Relaxed crystal structures

InAl3O6 (Pna21), relaxed in r2SCAN:
{"group": "Pna2_1", "cell": {"a": 5.029, "b": 8.541, "c": 9.373}, "sites": [["Al", "4a", 0.6762, 0.837, 0], ["Al", "4a", 0.1836, 0.3485, 0.7677], ["Al", "4a", 0.8604, 0.6532, 0.706], ["In", "4a", 0.656, 0.4517, 0.9875], ["O", "4a", 0.3503, 0.8316, 0.894], ["O", "4a", 0.0116, 0.4834, 0.6322], ["O", "4a", 0.5415, 0.6864, 0.6425], ["O", "4a", 0.5075, 0.6776, 0.1137], ["O", "4a", 0.8663, 0.3079, 0.8527], ["O", "4a", 0.3015, 0.5067, 0.884]]}

ScGaAl2O6 (Pna21), relaxed in r2SCAN:
{"group": "Pna2_1", "cell": {"a": 4.996, "b": 8.517, "c": 9.456}, "sites": [["Al", "4a", 0.6782, 0.8377, 0], ["Al", "4a", 0.1912, 0.3484, 0.7645], ["Ga", "4a", 0.8494, 0.648, 0.7042], ["Sc", "4a", 0.659, 0.4535, 0.9812], ["O", "4a", 0.3477, 0.8328, 0.8972], ["O", "4a", 0.0195, 0.4783, 0.6266], ["O", "4a", 0.5157, 0.6767, 0.6351], ["O", "4a", 0.5081, 0.6748, 0.1115], ["O", "4a", 0.8657, 0.3139, 0.85], ["O", "4a", 0.312, 0.5049, 0.8845]]}

SrGa6Al6O19 (P63mc), relaxed in r2SCAN:
{"group": "P6_3mc", "cell": {"a": 5.671, "c": 22.575}, "sites": [["Sr", "2b", "1/3", "2/3", 0.7529], ["Ga", "2a", 0, 0, 0], ["Ga", "2a", 0, 0, 0.2387], ["Ga", "2b", "1/3", "2/3", 0.0276], ["Ga", "2b", "1/3", "2/3", 0.4727], ["Ga", "2b", "1/3", "2/3", 0.1887], ["Ga", "2b", "1/3", "2/3", 0.3117], ["Al", "6c", 0.1674, 0.8326, 0.8912], ["Al", "6c", 0.1695, 0.8305, 0.6084], ["O", "2a", 0, 0, 0.1475], ["O", "2a", 0, 0, 0.3557], ["O", "2b", "1/3", "2/3", 0.9442], ["O", "2b", "1/3", "2/3", 0.5564], ["O", "6c", 0.1825, 0.8175, 0.2494], ["O", "6c", 0.1537, 0.8463, 0.055], ["O", "6c", 0.1546, 0.8454, 0.4466], ["O", "6c", 0.507, 0.493, 0.1472], ["O", "6c", 0.5067, 0.4933, 0.3528]]}

InGa6Al5O18 (P3), relaxed in r2SCAN:
{"group": "P3", "cell": {"a": 4.938, "c": 13.356}, "sites": [["Ga", "1a", 0, 0, 0.355], ["Ga", "1a", 0, 0, 0.6534], ["Al", "1a", 0, 0, 0.1523], ["Al", "1a", 0, 0, 0.8577], ["Ga", "1c", "2/3", "1/3", 0.7004], ["Ga", "1c", "2/3", "1/3", 0.9785], ["In", "1c", "2/3", "1/3", 0.4796], ["Al", "1c", "2/3", "1/3", 0.1843], ["Ga", "1b", "1/3", "2/3", 0.0305], ["Ga", "1b", "1/3", "2/3", 0.312], ["Al", "1b", "1/3", "2/3", 0.8244], ["Al", "1b", "1/3", "2/3", 0.5274], ["O", "3d", 0.3134, 0.0131, 0.2499], ["O", "3d", 0.6917, 0.9935, 0.7632], ["O", "3d", 0.992, 0.3489, 0.5951], ["O", "3d", 0.3569, 0.3237, 0.0906], ["O", "3d", 0.6425, 0.677, 0.9215], ["O", "3d", 0.0664, 0.7025, 0.4216]]}

Ga9Al7O24 (P1), relaxed in r2SCAN:
{"group": "P1", "cell": {"a": 4.953, "b": 8.527, "c": 9.174, "alpha": 89.93, "beta": 90, "gamma": 90.08}, "sites": [["Ga", "1a", 0.686, 0.837, 0], ["Al", "1a", 0.3136, 0.1631, 0.5013], ["Al", "1a", 0.1863, 0.6613, 0.0008], ["Al", "1a", 0.815, 0.336, 0.5007], ["Ga", "1a", 0.1891, 0.3519, 0.7803], ["Ga", "1a", 0.812, 0.648, 0.28], ["Ga", "1a", 0.6878, 0.1513, 0.7774], ["Ga", "1a", 0.3091, 0.8517, 0.2812], ["Al", "1a", 0.8291, 0.6527, 0.6945], ["Al", "1a", 0.1707, 0.3452, 0.1964], ["Al", "1a", 0.3267, 0.8448, 0.6944], ["Al", "1a", 0.6699, 0.1561, 0.1972], ["Ga", "1a", 0.6729, 0.4674, 0.9943], ["Ga", "1a", 0.3284, 0.5312, 0.494], ["Ga", "1a", 0.1737, 0.0339, 0.9945], ["Ga", "1a", 0.8264, 0.9677, 0.4941], ["O", "1a", 0.3439, 0.8354, 0.8882], ["O", "1a", 0.6441, 0.1648, 0.3909], ["O", "1a", 0.8612, 0.6582, 0.8879], ["O", "1a", 0.1452, 0.3349, 0.3904], ["O", "1a", 0.0106, 0.4882, 0.6251], ["O", "1a", 0.9911, 0.5097, 0.1263], ["O", "1a", 0.5085, 0.0099, 0.6254], ["O", "1a", 0.4831, 0.9938, 0.1285], ["O", "1a", 0.4938, 0.6726, 0.6362], ["O", "1a", 0.5052, 0.3276, 0.137], ["O", "1a", 0.9921, 0.8257, 0.6351], ["O", "1a", 0.0039, 0.1734, 0.1369], ["O", "1a", 0.5221, 0.6703, 0.1158], ["O", "1a", 0.4778, 0.3226, 0.6147], ["O", "1a", 0.0329, 0.8217, 0.1169], ["O", "1a", 0.9762, 0.176, 0.6138], ["O", "1a", 0.8433, 0.3295, 0.8654], ["O", "1a", 0.1575, 0.6702, 0.3667], ["O", "1a", 0.3441, 0.1717, 0.8653], ["O", "1a", 0.6578, 0.8296, 0.3638], ["O", "1a", 0.3448, 0.5064, 0.8966], ["O", "1a", 0.6583, 0.4928, 0.3977], ["O", "1a", 0.8489, 0.9976, 0.8936], ["O", "1a", 0.1564, 0.0069, 0.398]]}

Ga9Al7O24 (Pm), relaxed in r2SCAN:
{"group": "Pm", "cell": {"a": 12.032, "b": 5.932, "c": 5.735, "beta": 104.22}, "sites": [["Ga", "1a", 0.09, 0, 0.795], ["Ga", "1b", 0.0909, 0.5, 0.7937], ["Ga", "1a", 0.9081, 0, 0.201], ["Ga", "1b", 0.9084, 0.5, 0.2004], ["Ga", "2c", 0.5939, 0.2521, 0.797], ["Ga", "2c", 0.4103, 0.252, 0.2046], ["Ga", "1a", 0.3406, 0, 0.6852], ["Al", "1b", 0.3398, 0.5, 0.6779], ["Al", "1a", 0.6607, 0, 0.3172], ["Al", "1b", 0.6616, 0.5, 0.3181], ["Al", "2c", 0.8402, 0.25, 0.6798], ["Al", "2c", 0.1589, 0.2507, 0.3145], ["O", "1a", 0.1645, 0, 0.1146], ["O", "1b", 0.1621, 0.5, 0.1142], ["O", "1a", 0.8351, 0, 0.8804], ["O", "1b", 0.8346, 0.5, 0.8803], ["O", "2c", 0.6659, 0.2503, 0.1173], ["O", "2c", 0.3346, 0.2588, 0.8863], ["O", "1a", 0.5011, 0, 0.2563], ["O", "1b", 0.5035, 0.5, 0.2605], ["O", "1a", 0.5041, 0, 0.7409], ["O", "1b", 0.4999, 0.5, 0.7402], ["O", "2c", 1.0002, 0.2498, 0.2559], ["O", "2c", -0.0016, 0.2503, 0.7388], ["O", "1a", 0.825, 0, 0.4372], ["O", "1b", 0.8255, 0.5, 0.4373], ["O", "1a", 0.1711, 0, 0.555], ["O", "1b", 0.1741, 0.5, 0.5584], ["O", "2c", 0.324, 0.2572, 0.4336], ["O", "2c", 0.676, 0.2503, 0.5596]]}

Ga9Al7O24 (R3), relaxed in r2SCAN:
{"group": "R3", "cell": {"a": 9.767, "c": 13.266}, "sites": [["Ga", "3a", 0, 0, 0.3584], ["Ga", "9b", 0.4997, -0.0024, 0.3584], ["Ga", "3a", 0, 0, 0.6427], ["Ga", "9b", 0.4992, 0, 0.6419], ["Ga", "3a", 0, 0, 0.1473], ["Al", "9b", 0.4997, 0, 0.1513], ["Al", "3a", 0, 0, 0.8501], ["Al", "9b", 0.5012, 0.002, 0.85], ["O", "9b", 0.8412, 0.9931, 0.25], ["O", "9b", 0.3448, 0.9944, 0.2475], ["O", "9b", 0.8448, 0.4946, 0.2484], ["O", "9b", 0.3456, 0.4958, 0.2483], ["O", "9b", 0.1548, 0.0056, 0.7535], ["O", "9b", 0.655, 0.0044, 0.7544], ["O", "9b", 0.1485, 0.4991, 0.7518], ["O", "9b", 0.6554, 0.5042, 0.7538]]}
